Relaxed structures from a DFT study of AlBr3 adsorbed on Al-terminated Al3Ta(110)

They can include metastable forms and reference structures, such as a clean host or a free molecule. Learned potentials proposed many of the starting structures, and made any amorphous part.

A slab (Al67Br3Ta18), relaxed in rev-vdW-DF2 with the first 48 atoms held:
88
Lattice="10.8783 0 0 -2.7196 12.8247 0 0 0 25" pbc="T T F"
Al 1.36 2.138 6
Al 4.079 2.138 6
Al 6.799 2.138 6
Al 9.518 2.138 6
Al -1.36 6.412 6
Al 1.36 6.412 6
Al 4.079 6.412 6
Al 6.799 6.412 6
Al -1.36 10.687 6
Al 1.36 10.687 6
Al 4.079 10.687 6
Al 6.799 10.687 6
Al 0 0 7.36
Ta 2.72 0 7.36
Al 5.439 0 7.36
Ta 8.159 0 7.36
Ta 0 4.275 7.36
Al 2.72 4.275 7.36
Ta 5.439 4.275 7.36
Al 8.159 4.275 7.36
Al 0 8.55 7.36
Ta 2.72 8.55 7.36
Al 5.439 8.55 7.36
Ta 8.159 8.55 7.36
Al 1.36 2.138 8.72
Al 4.079 2.138 8.72
Al 6.799 2.138 8.72
Al 9.518 2.138 8.72
Al -1.36 6.412 8.72
Al 1.36 6.412 8.72
Al 4.079 6.412 8.72
Al 6.799 6.412 8.72
Al -1.36 10.687 8.72
Al 1.36 10.687 8.72
Al 4.079 10.687 8.72
Al 6.799 10.687 8.72
Ta 0 0 10.079
Al 2.72 0 10.079
Ta 5.439 0 10.079
Al 8.159 0 10.079
Al 0 4.275 10.079
Ta 2.72 4.275 10.079
Al 5.439 4.275 10.079
Ta 8.159 4.275 10.079
Ta 0 8.55 10.079
Al 2.72 8.55 10.079
Ta 5.439 8.55 10.079
Al 8.159 8.55 10.079
Al 1.36 2.14 11.414
Al 4.078 2.142 11.42
Al 6.801 2.135 11.415
Al 9.52 2.136 11.413
Al 1.362 6.414 11.416
Al 4.08 6.418 11.419
Al 6.798 6.409 11.395
Al 9.517 6.406 11.399
Al -1.358 10.688 11.417
Al 1.361 10.686 11.384
Al 4.081 10.689 11.422
Al 6.796 10.692 11.414
Ta 2.72 0.002 12.787
Ta 8.167 -0.001 12.784
Ta -0.003 4.285 12.791
Ta 5.446 4.287 12.78
Ta 8.153 8.547 12.776
Ta 2.719 8.555 12.839
Al 0.005 0.004 13.005
Al 5.443 0.002 13.013
Al 2.72 4.289 13.046
Al 8.161 4.256 12.993
Al -0.019 8.528 12.962
Al 5.445 8.551 12.996
Al 6.829 6.401 14.014
Al 9.495 6.406 14.027
Al 1.312 10.705 13.99
Al 6.816 10.697 14.047
Al 1.363 2.146 14.055
Al 4.085 2.147 14.06
Al 6.797 2.141 14.057
Al 9.518 2.137 14.051
Al 1.308 6.406 14.1
Al 4.125 6.365 14.112
Al -1.373 10.682 14.058
Al 4.115 10.745 14.121
Al 2.797 8.493 15.531
Br 4.454 6.959 16.616
Br 0.928 7.48 16.686
Br 3.437 10.554 16.72

A slab (Al67Br3Ta18), relaxed in rev-vdW-DF2 with the first 48 atoms held:
88
Lattice="10.8783 0 0 -2.7196 12.8247 0 0 0 25" pbc="T T F"
Al 1.36 2.138 6
Al 4.079 2.138 6
Al 6.799 2.138 6
Al 9.518 2.138 6
Al -1.36 6.412 6
Al 1.36 6.412 6
Al 4.079 6.412 6
Al 6.799 6.412 6
Al -1.36 10.687 6
Al 1.36 10.687 6
Al 4.079 10.687 6
Al 6.799 10.687 6
Al 0 0 7.36
Ta 2.72 0 7.36
Al 5.439 0 7.36
Ta 8.159 0 7.36
Ta 0 4.275 7.36
Al 2.72 4.275 7.36
Ta 5.439 4.275 7.36
Al 8.159 4.275 7.36
Al 0 8.55 7.36
Ta 2.72 8.55 7.36
Al 5.439 8.55 7.36
Ta 8.159 8.55 7.36
Al 1.36 2.138 8.72
Al 4.079 2.138 8.72
Al 6.799 2.138 8.72
Al 9.518 2.138 8.72
Al -1.36 6.412 8.72
Al 1.36 6.412 8.72
Al 4.079 6.412 8.72
Al 6.799 6.412 8.72
Al -1.36 10.687 8.72
Al 1.36 10.687 8.72
Al 4.079 10.687 8.72
Al 6.799 10.687 8.72
Ta 0 0 10.079
Al 2.72 0 10.079
Ta 5.439 0 10.079
Al 8.159 0 10.079
Al 0 4.275 10.079
Ta 2.72 4.275 10.079
Al 5.439 4.275 10.079
Ta 8.159 4.275 10.079
Ta 0 8.55 10.079
Al 2.72 8.55 10.079
Ta 5.439 8.55 10.079
Al 8.159 8.55 10.079
Al 1.359 2.14 11.386
Al 4.081 2.135 11.412
Al 6.802 2.134 11.404
Al 9.518 2.139 11.43
Al 1.358 6.41 11.387
Al 4.082 6.417 11.41
Al 6.803 6.415 11.404
Al 9.518 6.41 11.429
Al -1.36 10.684 11.419
Al 1.359 10.687 11.413
Al 4.077 10.689 11.412
Al 6.797 10.689 11.415
Ta 2.718 0.001 12.789
Ta 8.148 0.007 12.78
Ta 5.449 4.276 12.777
Ta 2.718 8.55 12.788
Ta 8.15 8.541 12.782
Ta 0.014 4.275 12.852
Al 10.87 0.002 13.022
Al 2.749 4.276 12.961
Al 8.163 4.274 13.018
Al -0.009 8.544 13.019
Al 5.433 8.561 13.001
Al 2.712 12.816 13
Al 1.407 2.12 13.991
Al 6.774 2.122 14.028
Al 1.41 6.431 13.993
Al 6.773 6.426 14.027
Al 4.093 2.141 14.055
Al 9.478 2.087 14.146
Al 4.094 6.409 14.053
Al 9.48 6.46 14.145
Al -1.368 10.68 14.062
Al 1.355 10.684 14.055
Al 4.083 10.697 14.05
Al 6.798 10.687 14.056
Al 0.062 4.275 15.586
Br 9.666 2.391 16.669
Br -1.24 6.147 16.665
Br 2.001 4.302 16.912

A slab (Al67Br3Ta18), relaxed in rev-vdW-DF2 with the first 48 atoms held:
88
Lattice="10.8783 0 0 -2.7196 12.8247 0 0 0 25" pbc="T T F"
Al 1.36 2.138 6
Al 4.079 2.138 6
Al 6.799 2.138 6
Al 9.518 2.138 6
Al -1.36 6.412 6
Al 1.36 6.412 6
Al 4.079 6.412 6
Al 6.799 6.412 6
Al -1.36 10.687 6
Al 1.36 10.687 6
Al 4.079 10.687 6
Al 6.799 10.687 6
Al 0 0 7.36
Ta 2.72 0 7.36
Al 5.439 0 7.36
Ta 8.159 0 7.36
Ta 0 4.275 7.36
Al 2.72 4.275 7.36
Ta 5.439 4.275 7.36
Al 8.159 4.275 7.36
Al 0 8.55 7.36
Ta 2.72 8.55 7.36
Al 5.439 8.55 7.36
Ta 8.159 8.55 7.36
Al 1.36 2.138 8.72
Al 4.079 2.138 8.72
Al 6.799 2.138 8.72
Al 9.518 2.138 8.72
Al -1.36 6.412 8.72
Al 1.36 6.412 8.72
Al 4.079 6.412 8.72
Al 6.799 6.412 8.72
Al -1.36 10.687 8.72
Al 1.36 10.687 8.72
Al 4.079 10.687 8.72
Al 6.799 10.687 8.72
Ta 0 0 10.079
Al 2.72 0 10.079
Ta 5.439 0 10.079
Al 8.159 0 10.079
Al 0 4.275 10.079
Ta 2.72 4.275 10.079
Al 5.439 4.275 10.079
Ta 8.159 4.275 10.079
Ta 0 8.55 10.079
Al 2.72 8.55 10.079
Ta 5.439 8.55 10.079
Al 8.159 8.55 10.079
Al 1.36 2.135 11.416
Al 4.081 2.139 11.385
Al 6.8 2.136 11.421
Al 9.514 2.133 11.415
Al -1.36 6.416 11.394
Al 1.359 6.418 11.401
Al 4.081 6.41 11.415
Al 6.799 6.407 11.419
Al -1.359 10.688 11.411
Al 1.359 10.687 11.415
Al 4.08 10.685 11.421
Al 6.798 10.684 11.415
Ta 8.165 0.001 12.786
Ta -0.006 4.277 12.776
Ta 5.438 4.269 12.839
Ta 2.716 8.537 12.794
Ta 8.166 8.54 12.778
Ta 0 12.823 12.786
Al 2.701 4.296 12.961
Al 8.163 4.275 12.998
Al 5.438 8.536 13.05
Al 0.003 8.568 12.991
Al -2.716 12.819 13.006
Al 2.723 12.822 13.011
Al 4.029 2.119 13.991
Al 9.536 2.128 14.047
Al -1.333 6.427 14.013
Al 1.334 6.418 14.029
Al -1.363 10.677 14.05
Al 1.346 2.142 14.058
Al 6.832 2.08 14.12
Al 4.029 6.417 14.099
Al 6.846 6.46 14.115
Al 1.364 10.683 14.058
Al 4.082 10.686 14.063
Al 6.798 10.682 14.053
Al 5.513 4.331 15.53
Br 7.176 5.861 16.613
Br 6.148 2.265 16.716
Br 3.649 5.35 16.69

A slab (Al67Br3Ta18), relaxed in rev-vdW-DF2 with the first 48 atoms held:
88
Lattice="10.8783 0 0 -2.7196 12.8247 0 0 0 25" pbc="T T F"
Al 1.36 2.138 6
Al 4.079 2.138 6
Al 6.799 2.138 6
Al 9.518 2.138 6
Al -1.36 6.412 6
Al 1.36 6.412 6
Al 4.079 6.412 6
Al 6.799 6.412 6
Al -1.36 10.687 6
Al 1.36 10.687 6
Al 4.079 10.687 6
Al 6.799 10.687 6
Al 0 0 7.36
Ta 2.72 0 7.36
Al 5.439 0 7.36
Ta 8.159 0 7.36
Ta 0 4.275 7.36
Al 2.72 4.275 7.36
Ta 5.439 4.275 7.36
Al 8.159 4.275 7.36
Al 0 8.55 7.36
Ta 2.72 8.55 7.36
Al 5.439 8.55 7.36
Ta 8.159 8.55 7.36
Al 1.36 2.138 8.72
Al 4.079 2.138 8.72
Al 6.799 2.138 8.72
Al 9.518 2.138 8.72
Al -1.36 6.412 8.72
Al 1.36 6.412 8.72
Al 4.079 6.412 8.72
Al 6.799 6.412 8.72
Al -1.36 10.687 8.72
Al 1.36 10.687 8.72
Al 4.079 10.687 8.72
Al 6.799 10.687 8.72
Ta 0 0 10.079
Al 2.72 0 10.079
Ta 5.439 0 10.079
Al 8.159 0 10.079
Al 0 4.275 10.079
Ta 2.72 4.275 10.079
Al 5.439 4.275 10.079
Ta 8.159 4.275 10.079
Ta 0 8.55 10.079
Al 2.72 8.55 10.079
Ta 5.439 8.55 10.079
Al 8.159 8.55 10.079
Al 1.359 2.137 11.415
Al 4.08 2.136 11.421
Al 6.798 2.134 11.415
Al 9.52 2.138 11.411
Al -1.36 6.41 11.415
Al 1.361 6.414 11.385
Al 4.081 6.411 11.421
Al 6.794 6.408 11.415
Al -1.361 10.692 11.401
Al 1.361 10.685 11.415
Al 4.08 10.682 11.419
Al 6.798 10.691 11.394
Ta 0 4.273 12.786
Ta 5.445 4.276 12.786
Ta 2.719 8.544 12.84
Ta 8.153 8.552 12.776
Ta -0.003 12.812 12.794
Ta 5.446 12.815 12.778
Al 0.003 0.017 12.992
Al 2.723 4.274 13.011
Al 8.162 4.269 13.006
Al 5.444 8.549 12.998
Al -0.019 8.57 12.961
Al 2.718 12.811 13.049
Al 9.515 2.127 14.05
Al 1.31 6.394 13.991
Al 6.816 6.403 14.047
Al -1.386 10.692 14.029
Al 6.826 10.701 14.014
Al 1.364 2.133 14.058
Al 4.082 2.137 14.063
Al 6.798 2.132 14.053
Al 4.113 6.356 14.121
Al 9.504 6.417 14.058
Al 1.309 10.692 14.098
Al 4.127 10.735 14.114
Al 2.793 8.606 15.531
Br 4.457 10.139 16.613
Br 3.436 6.542 16.716
Br 0.928 9.62 16.695
